Relaxed structures: amorphous Bi57Zr28Ti15 oxide

A learned potential made each cell by melting and quenching, and DFT then relaxed it at 0 K.

A cell of the glass, with its volume free (Bi20O62Ti6Zr10), relaxed in r2SCAN+rVV10:
98
Lattice="11.2854 0 0 0 11.2854 0 0 0 11.2854" pbc="T T T"
O 9.105 9.704 0.316
Ti 1.688 0.048 0.519
Zr 7.407 2.153 0.535
Zr 2.013 5.75 0.451
O 3.842 4.535 0.622
Bi 4.887 0.124 0.822
O 11.084 6.071 0.978
O 2.349 1.741 1.248
Zr 3.851 8.32 1.318
Bi 11.246 3.024 1.441
O 2.543 10.031 1.421
O 0.094 0.169 1.5
O 8.841 0.817 1.47
O 5.51 6.849 1.458
Bi 8.406 5.419 1.562
O 8.99 3.412 1.768
O 10.905 8.374 2.008
Bi 7.885 10.253 1.998
O 2.301 7.11 2.067
O 1.291 4.655 2.23
O 6.488 1.622 2.35
O 4.93 9.232 2.826
Zr 0.303 6.582 2.963
O 7.031 4.848 3.165
Bi 11.259 9.973 3.317
O 9.721 5.825 3.49
Bi 5.428 6.201 3.621
O 11.121 2.754 3.73
O 4.32 4.048 3.716
O 9.181 10.09 3.664
Zr 5.368 2.34 3.808
Bi 2.132 3.605 3.993
O 7.361 7.389 3.982
O 3.993 0.988 4.176
Bi 9.056 2.332 4.155
O 0.518 8.063 4.431
O 1.361 5.552 4.623
Bi 4.143 10.046 4.62
Ti 8.33 5.904 4.785
O 6.014 10.706 5.341
O 6.515 2.306 5.415
O 8.649 4.092 5.495
Bi 2.232 7.25 5.621
O 6.392 5.586 5.711
O 5.265 8.164 5.738
Bi 7.418 8.847 5.679
O 9.679 1.158 5.823
Bi 1.664 0.847 6.069
O 8.943 6.788 6.185
O 2.192 2.897 6.327
O 3.298 5.529 6.647
Bi 11.023 4.925 6.749
Zr 6.861 3.883 6.767
O 3.264 11.123 7.034
Bi 5.643 0.67 7.105
O 0.864 6.878 7.18
O 4.962 3.436 7.447
Bi 5.22 6.737 7.379
O 0.301 0.463 7.633
Zr 9.434 1.169 7.735
Ti 3.207 3.827 7.709
O 7.656 11.202 7.673
O 7.13 8.023 7.845
O 7.926 2.638 7.977
O 3.231 7.834 8.068
O 10.479 2.943 8.175
O 1.251 4.582 8.269
O 7.335 5.204 8.326
O 9.853 5.479 8.396
Ti 8.618 6.907 8.471
O 9.749 8.345 8.545
Bi 0.164 9.699 8.472
O 5.391 10.232 8.483
Ti 2.15 6.367 8.636
O 2.641 2.592 9.029
O 9.73 10.881 9.138
O 3.523 5.175 9.184
Bi 3.466 9.877 9.182
Zr 8.759 3.942 9.419
Bi 7.392 9.885 9.405
Ti 0.526 3.139 9.542
O 1.159 6.805 10.073
O 8.85 1.855 10.327
O 8.529 6.787 10.307
O 0.412 1.511 10.498
O 10.473 3.968 10.531
O 3.267 0.448 10.581
O 0.604 10.156 10.56
Bi 5.253 5.719 10.875
Zr 3.302 2.673 10.974
O 1.575 3.894 10.989
O 3.514 7.058 11.001
O 6.818 0.122 11.11
Zr 10.061 0.282 11.107
O 7.43 4.115 11.06
Bi 10.458 7.845 11.096
O 4.716 9.418 11.05
O 5.291 2.255 11.268

A cell of the glass, with its volume free (Bi22O65Ti5Zr11), relaxed in r2SCAN+rVV10:
103
Lattice="11.7404 0 0 0 11.7404 0 0 0 11.7404" pbc="T T T"
O 8.004 1.791 0.024
Ti 8.729 8.988 -0.001
Bi 10.231 6.008 0.08
Zr 10.137 2.363 0.179
Zr 7.09 3.583 0.289
O 9.027 4.117 0.466
O 7.76 7.457 0.456
O 10.429 8.64 0.469
O 1.075 9.555 0.53
O 5.638 11.497 0.48
O 10.165 0.295 0.634
O 0.781 6.808 0.638
O 5.095 8.543 0.882
Bi 0.752 11.721 1.129
Bi 1.975 4.521 1.159
O 3.046 0.084 1.322
O 0.182 2.464 1.375
O 8.053 9.828 1.564
O 5.679 6.135 1.685
Bi 4.769 1.341 1.804
O 3.483 3.241 2.059
Zr 0.124 8.133 2.101
O 6.571 3.622 2.155
Bi 6.718 8.07 2.176
O 10.47 6.535 2.32
O 9.572 2.213 2.549
Bi 8.934 11.65 2.535
O 3.082 5.812 2.637
O 2.03 8.632 2.779
Zr 4.833 4.579 2.866
O 7.071 0.878 3.009
Ti 11.269 2.606 3.086
O 11.419 9.965 3.224
O 11.424 4.232 3.83
Bi 3.489 7.482 3.915
O 0.354 1.273 3.973
Bi 1.755 10.443 4.041
Bi 7.427 2.735 4.1
Zr 10.426 5.951 4.315
O 0.078 7.606 4.271
O 5.303 3.183 4.371
O 5.095 5.851 4.439
O 8.596 5.223 4.747
O 9.264 7.826 4.844
Zr 10.545 9.308 5.038
O 9.112 10.759 5.171
O 2.391 6.256 5.261
Bi 7.252 6.718 5.472
O 2.097 9.003 5.614
O 0.378 10.947 5.699
O 7.46 1.474 6.116
Ti 1 7.172 6.091
Bi 0.532 1.306 6.189
O 10.177 1.597 6.274
Bi 4.274 5.102 6.29
O 11.351 6 6.263
Ti 8.826 0.317 6.434
O 6.467 4.899 6.645
O 4.743 7.131 6.808
O 11.459 8.7 6.762
Bi 5.587 2.251 7.226
O 2.636 11.699 7.357
O 7.908 7.217 7.457
Zr 1.327 9.99 7.489
O 5.561 0.191 7.742
O 1.838 7.172 7.794
O 0.122 0.002 8.074
O 11.728 3.449 8.132
O 8.843 11.422 8.088
Bi 9.66 3.095 8.2
O 3.314 9.434 8.204
Bi 10.057 7.129 8.261
Ti 4.09 11.141 8.449
Zr 3.75 7.442 8.513
O 3.79 2.591 8.574
Bi 6.936 5.484 8.747
O 4.174 5.39 8.902
Bi 7.116 9.156 8.907
O 6.422 3.156 9.044
O 9.254 5.142 8.972
Bi 1.869 1.511 9.308
O 0.608 9.483 9.342
Bi 0.944 4.778 9.52
O 5.715 7.561 9.695
Bi 10.567 11.33 9.74
O 5.332 10.296 9.779
O 10.084 1.818 9.904
O 11.562 6.755 9.93
O 8.854 8.152 9.872
O 3.413 0.188 9.995
Zr 4.342 3.722 10.175
Bi 6.703 0.463 10.5
O 3.096 7.684 10.583
O 7.966 10.392 10.625
O 2.34 3.227 10.716
Zr 1.131 8.195 10.797
O 0.63 0.508 10.854
O 6.08 5.013 10.954
O 11.377 4.192 11.111
Zr 4.946 6.727 11.535
O 5.283 2.443 11.615
O 3.602 5.213 11.641
Bi 3.948 10.28 11.625

A cell of the glass, with its volume free (Bi22O65Ti6Zr10), relaxed in r2SCAN+rVV10:
103
Lattice="11.5419 0 0 0 11.5419 0 0 0 11.5419" pbc="T T T"
O 1.913 1.104 0.001
O 9.579 5.525 0.021
O 7.296 2.972 0.264
O 11.138 2.582 0.452
O 4.033 5.3 0.554
Bi 11.395 0.423 0.704
O 4.906 1.957 0.666
O 3.974 8.383 0.752
Ti 5.577 9.505 0.853
O 1.652 10.083 0.94
O 0.669 5.011 1.046
Bi 7.778 5.261 1.065
Bi 3.52 0.496 1.279
O 9.031 0.167 1.365
Bi 0.036 6.98 1.423
Bi 8.863 9.502 1.488
O 5.903 11.083 1.614
Bi 7.262 1.334 1.86
O 6.07 8.382 2.224
O 2.674 2.499 2.321
Bi 4.462 3.809 2.277
O 8.558 7.002 2.324
Bi 11.106 3.666 2.41
O 8.897 3.942 2.368
Bi 3.906 7.391 2.715
O 1.702 7.733 2.763
O 10.71 9.387 2.89
Bi 1.556 9.877 3.229
O 6.483 5.022 3.347
O 11.237 5.78 3.428
O 3.652 9.384 3.645
O 3.332 5.079 3.656
O 0.2 1.449 3.771
Bi 7.202 7.352 3.911
O 7.359 2.045 4.131
Zr 7.962 3.943 4.289
O 2.872 0.249 4.461
Bi 2.165 2.222 4.496
O 8.183 9.308 4.542
O 4.645 2.708 4.642
O 10.019 3.699 4.852
O 6.045 11.361 4.881
Ti 10.346 5.741 4.992
Bi 10.316 9.603 4.953
O 8.495 5.827 5.145
Zr 4.22 10.557 5.341
Bi 4.703 4.926 5.394
O 10.429 7.611 5.398
Bi 10.471 1.681 5.533
Bi 1.769 6.454 5.453
O 3.922 7.075 5.493
O 1.093 9.23 5.646
Zr 5.999 1.799 5.874
O 5.499 8.949 5.934
O 7.178 3.613 6.186
Bi 7.196 10.175 6.332
O 2.769 4.735 6.373
O 11.426 5.457 6.448
O 0.786 1.79 6.568
O 7.748 0.904 6.745
O 4.813 0.372 6.96
O 3.28 9.807 7.112
O 2.186 7.446 7.439
Zr 4.38 7.823 7.39
Ti 1.39 9.386 7.442
O 5.075 3.297 7.47
O 5.92 6.385 7.505
Bi 10.013 6.781 7.82
O 0.052 10.669 7.798
O 10.083 1.835 8.005
Zr 6.807 4.564 7.983
Bi 2.917 3.243 8.056
Ti 8.426 1.254 8.386
Zr 0.553 1.084 8.548
O 11.54 8.314 8.549
O 8.614 5.205 8.647
O 5.532 9.254 8.582
O 2.529 0.641 8.678
O 8.728 8.518 8.765
Zr 4.212 11.079 8.86
O 7.477 2.725 9.025
O 8.676 11.167 9.1
O 2.417 5.086 9.428
O 11.295 5.846 9.376
Zr 1.545 6.944 9.39
O 2.262 9.26 9.417
Zr 10.22 9.891 9.447
O 0.771 2.875 9.48
O 4.024 7.012 9.47
O 5.571 0.781 9.575
Bi 6.856 7.904 9.613
O 5.919 4.774 9.894
Bi 10.079 4.138 10.022
O 3.899 3.294 10.078
O 11.162 0.108 10.171
Ti 4.166 5.331 10.303
Zr 5.833 2.56 10.409
O 4.074 10.523 11.041
Ti 2.619 9.194 11.249
O 1.571 7.518 11.305
O 7.005 9.231 11.285
Bi 1.79 3.289 11.362
O 10.181 9.332 11.361

A cell of the glass, with its volume free (Bi20O62Ti5Zr11), relaxed in r2SCAN+rVV10:
98
Lattice="11.3438 0 0 0 11.3438 0 0 0 11.3438" pbc="T T T"
Zr 1.832 0.04 0.08
Bi 0.794 5.837 0.145
O 8.86 10.047 0.12
O 3.968 10.575 0.145
O 10.971 3.604 0.359
Zr 4.996 1.063 0.491
Bi 7.412 3.418 0.504
O 7.178 5.676 0.512
O 5.19 3.259 0.666
O 0.167 0.961 0.785
O 6.846 0.202 0.874
O 5.811 8.322 1.087
O 1.243 7.798 1.151
O 2.473 4.481 1.456
O 4.565 5.778 1.589
Ti 6.167 6.679 1.642
O 10.325 6.555 1.785
Bi 3.119 8.759 1.961
Bi 8.688 11.025 1.966
O 2.166 10.772 2.125
Bi 1.154 2.78 2.154
O 4.575 1.045 2.354
Ti 11.325 8.06 2.556
O 10.664 9.724 2.669
Ti 3.801 4.586 3.024
O 8.529 4.467 3.073
O 0.022 4.319 3.447
Ti 10.032 5.577 3.363
O 6.733 6.75 3.4
O 3.001 2.982 3.546
O 8.188 9.467 3.47
O 1.6 8.527 3.555
O 5.414 3.799 3.69
O 4.118 8.278 3.966
O 6.676 0.863 4.128
O 0.625 1.635 4.104
Zr 4.858 1.801 4.131
O 10.812 7.217 4.155
Bi 1.577 11.02 4.243
Bi 9.745 2.317 4.291
O 3.094 5.557 4.313
Bi 6.227 8.656 4.464
Bi 7.189 4.853 4.75
O 3.459 0.451 4.883
Bi 9.749 9.641 4.913
O 9.385 0.405 5.234
O 9.288 5.557 5.217
Bi 2.564 7.548 5.261
Bi 1.296 3.741 5.588
O 8.105 2.711 5.67
Zr 7.24 0.57 5.993
O 10.613 3.03 6.189
O 6.453 7.242 6.17
O 2.589 9.647 6.311
O 8.103 9.885 6.305
O 5.376 1.714 6.355
O 5.697 10.472 6.394
O 0.789 5.65 6.676
Bi 10.26 6.707 6.745
Zr 3.901 11.306 6.938
O 2.016 0.983 7.354
O 6.827 3.995 7.385
O 2.321 3.704 7.541
Zr 8.876 3.306 7.61
Bi 5.353 5.696 7.563
O 3.321 6.706 7.647
Bi 11.126 0.591 7.774
Bi 6.949 8.811 7.778
O 0.054 9.71 7.885
O 7.682 1.4 8.003
O 9.268 5.272 7.951
Zr 5.893 2.492 8.431
Bi 2.03 8.861 8.37
O 4.268 1.252 8.609
Zr 1.965 5.501 8.562
O 8.872 8.08 8.556
O 3.847 9.972 8.599
O 10.197 2.511 8.933
Zr 2.544 2.234 8.979
O 6.418 6.667 9.126
O 4.57 3.952 9.232
O 9.616 11.074 9.236
O 0.356 6.448 9.359
O 0.869 1.158 9.69
O 6.504 10.18 9.723
O 7.804 3.946 9.78
Bi 8.365 6.061 9.867
Bi 10.343 9.167 9.876
O 1.987 3.995 10.08
Zr 7.872 0.23 10.246
O 6.382 1.741 10.297
O 2.984 6.269 10.429
Bi 4.884 8.998 10.389
O 1.366 9.822 10.351
Ti 10.681 2.104 10.79
O 3.052 1.7 11.071
Zr 3.786 4.534 11.149
O 8.997 1.631 11.335

A cell of the glass, with its volume free (Bi22O65Ti6Zr10), relaxed in r2SCAN+rVV10:
103
Lattice="11.9836 0 0 0 11.9836 0 0 0 11.9836" pbc="T T T"
O 9.729 6.708 0.006
O 7.098 4.97 0.115
Bi 9.273 4.545 0.236
O 11.394 2.438 0.296
Bi 6.246 2.754 0.357
O 8.433 2.053 0.67
Bi 11.327 9.846 0.802
Bi 1.739 0.558 0.965
Ti 5.046 11.478 1.522
O 5.992 0.97 1.749
O 10.032 11.786 1.682
O 0.785 10.785 2.069
O 9.761 4.617 2.266
O 3.394 11.824 2.272
O 5.862 10.23 2.522
Bi 8.106 0.408 2.711
O 1.563 1.818 2.731
Bi 11.288 3.194 2.856
O 0.659 4.814 3.374
O 9.408 1.791 3.677
Bi 7.813 8.887 3.84
Bi 11.538 11.542 3.943
Zr 2.755 1.042 4.116
Bi 4.328 9.58 4.302
O 11.067 9.533 4.365
O 8.518 10.783 4.399
Bi 2.529 4.384 4.534
O 4.316 2.238 4.594
Bi 8.448 3.307 4.837
O 10.531 3.954 4.849
O 7.063 1.108 4.865
Bi 11.402 5.965 4.884
O 1.495 11.614 4.933
O 4.243 11.598 4.901
O 6.215 9.116 5.156
O 1.744 2.567 5.331
O 8.972 8.007 5.416
O 1.351 5.694 5.783
Zr 5.319 1.152 5.95
Ti 10.17 9.525 6.017
O 10.394 11.517 6.077
Zr 8.264 11.966 6.2
O 3.968 9.258 6.411
O 8.862 2.123 6.508
O 6.839 5.111 6.543
O 3.575 4.422 6.634
O 6.33 11.51 6.889
O 10.742 5.684 6.957
Bi 2.443 11.003 6.977
O 11.344 8.774 7.128
O 8.592 10.021 7.148
O 3.562 0.948 7.198
Bi 8.086 6.687 7.233
O 6.101 2.444 7.446
Zr 5.765 9.588 7.507
Bi 2.15 2.663 7.636
Bi 2.679 6.485 7.621
Bi 10.785 1.368 7.681
Zr 5.293 4.409 7.737
O 6.341 7.745 7.657
O 0.964 0.65 7.859
O 8.665 0.464 8.29
O 11.542 3.353 8.577
Ti 11.11 5.158 8.598
O 1.351 5.249 8.806
O 4.233 10.183 8.84
Bi 7.735 2.6 8.883
O 4.453 5.888 8.913
O 1.479 10.233 8.942
O 3.887 3.104 9.105
Zr 11.821 8.916 9.133
O 11.002 10.891 9.06
O 9.314 5.427 9.211
O 1.842 7.792 9.21
Zr 8.903 10.627 9.222
O 6.602 4.479 9.334
O 6.893 9.97 9.4
O 11.357 6.913 9.532
O 9.725 8.793 9.814
Zr 0.723 11.961 9.84
O 10.904 1.42 10.015
Bi 4.614 0.332 10.069
O 1.58 1.889 10.165
Ti 9.408 7.007 10.285
O 7.529 7.185 10.313
O 6.534 1.725 10.44
Bi 2.964 9.303 10.424
Zr 5.823 5.865 10.643
Ti 0.095 2.992 10.658
O 11.404 4.729 10.737
Ti 3.31 3.252 10.841
Bi 1.097 6.141 10.799
O 2.57 11.51 10.839
O 5.05 7.77 11.132
O 8.829 11.396 11.064
O 0.526 9.009 11.191
Bi 6.697 9.07 11.316
O 1.723 4.011 11.399
O 4.494 4.494 11.472
O 3.994 1.76 11.731
O 5.174 10.915 11.708
O 11.758 11.624 11.693
Zr 9.932 0.855 11.903

A cell of the glass, with its volume free (Bi22O65Ti5Zr11), relaxed in r2SCAN+rVV10:
103
Lattice="11.6706 0 0 0 11.6706 0 0 0 11.6706" pbc="T T T"
O 8.088 2.907 0.221
Zr 10.075 6.702 0.161
O 4.846 9.699 0.214
Zr 8.543 10.14 0.188
O 11.081 1.971 0.288
Ti 2.226 7.131 0.264
Zr 5.753 7.756 0.288
Bi 0.404 10.076 0.447
Bi 6.542 4.198 0.898
O 8.433 5.619 0.878
O 1.259 4.214 1.048
O 2.171 11.367 1.025
O 3.801 2.004 1.142
Bi 9.857 3.379 1.283
O 9.97 11.117 1.298
Bi 1.574 1.838 1.396
O 3.977 7.317 1.353
O 7.215 10.545 1.633
Bi 4.18 11.277 1.76
O 1.628 7.041 2.144
O 6.805 7.595 2.128
O 10.511 6.704 2.164
O 0.359 9.307 2.41
O 3.233 9.558 2.81
Zr 1.576 5.086 2.853
Ti 9.926 0.089 3.006
O 9.441 1.774 2.99
Bi 8.342 6.395 3.096
Ti 3.384 7.687 3.108
O 0.09 0.134 3.308
Bi 7.077 9.49 3.417
O 9.083 8.401 3.467
O 2.899 0.39 3.608
O 3.287 5.769 3.713
Zr 11.465 7.725 3.666
O 2.078 3.365 3.78
Zr 1.554 10.391 3.819
O 0.276 5.735 4.192
O 8.706 10.983 4.222
O 4.812 7.881 4.254
O 1.864 8.231 4.504
Bi 0.701 1.891 4.877
O 11.35 9.561 5.048
O 5.414 11.137 4.995
Bi 7.193 1.202 5.066
O 7.214 6.777 5.072
O 5.202 2.233 5.284
Zr 3.81 0.773 5.43
Bi 3.45 4.256 5.41
O 10.38 7.07 5.484
O 11.193 3.501 5.746
O 1.773 11.197 5.709
Ti 5.699 7.462 5.802
Bi 9.308 8.961 5.786
O 8.316 2.666 6.163
O 2.411 2.204 6.275
Zr 11.432 5.462 6.313
O 1.795 5.153 6.367
O 10.933 0.793 6.462
O 5.005 5.889 6.498
Bi 7.001 4.678 6.624
Bi 2.481 7.631 6.61
O 6.861 8.793 6.662
O 4.355 8.721 6.809
Zr 5.565 10.414 6.934
O 7.157 0.233 7.031
Zr 0.24 10.648 6.978
Zr 10.044 2.522 7.162
O 4.03 0.026 7.295
O 9.799 4.627 7.589
O 1.428 9.085 7.71
O 10.334 9.429 7.733
O 0.313 6.518 7.957
O 6.37 3.605 8.335
O 7.264 6.153 8.261
Bi 2.107 1.6 8.501
O 0.022 2.508 8.722
O 0.641 11.452 8.789
O 9.052 1.972 8.918
Bi 7.34 8.261 9.015
O 6.038 10.429 8.97
Bi 7.038 0.974 9.133
Bi 11.483 8.148 9.135
O 3.411 3.284 9.348
Bi 4.913 4.939 9.434
Bi 8.751 4.863 9.482
O 9.525 6.893 9.757
O 5.312 7.963 9.863
Bi 4.097 9.973 9.924
Bi 10.687 0.973 10.04
O 8.409 11.311 10.28
O 4.366 0.559 10.4
Bi 1.029 4.5 10.567
O 1.925 2.099 10.939
O 2.922 5.86 10.859
Ti 3.904 2.172 10.968
O 5.424 3.335 10.95
O 10.465 4.653 11.101
O 2.041 8.778 11.234
O 6.058 5.824 11.263
O 0.442 6.635 11.329
O 7.586 8.435 11.284
O 10.202 8.79 11.661
